Relaxed surfaces of CdGa2O4 (R-3m)

Miller indices refer to the conventional cell with roughly a = 3.3 Å, c = 26.1 Å. A slab's termination, or an adsorbate's site, needn't be the most stable one. Unless it was free, the lattice is the bulk crystal's, which may come from another functional.

A (10-11) slab (4 Cd, 8 Ga and 16 O atoms), relaxed in r2SCAN:
28
Lattice="3.3582 0 0 -1.6791 8.5865 0 0 0 24.6986" pbc="T T F"
O 0 7.248 7.054
O 0 3.704 7.741
Ga 0 5.616 7.712
Cd 1.679 8.51 7.928
Ga 1.679 3.151 8.526
O 1.679 1.349 8.574
O 1.679 5.423 8.614
O 1.679 7.727 10.104
Ga 1.679 5.965 10.418
O 1.679 3.695 10.495
Cd 1.679 0.44 10.872
O 0 5.552 11.33
Ga 0 3.42 11.442
O 0 1.662 11.738
O 0 7.909 12.961
Ga 0 6.152 13.256
O 0 4.02 13.369
Cd 0 0.545 13.827
O 1.679 5.876 14.203
Ga 1.679 3.606 14.28
O 1.679 1.845 14.594
O 1.679 4.149 16.084
O 1.679 8.223 16.124
Ga 1.679 6.421 16.172
Cd 1.679 1.062 16.77
Ga 0 3.955 16.987
O 0 5.867 16.958
O 0 2.323 17.645
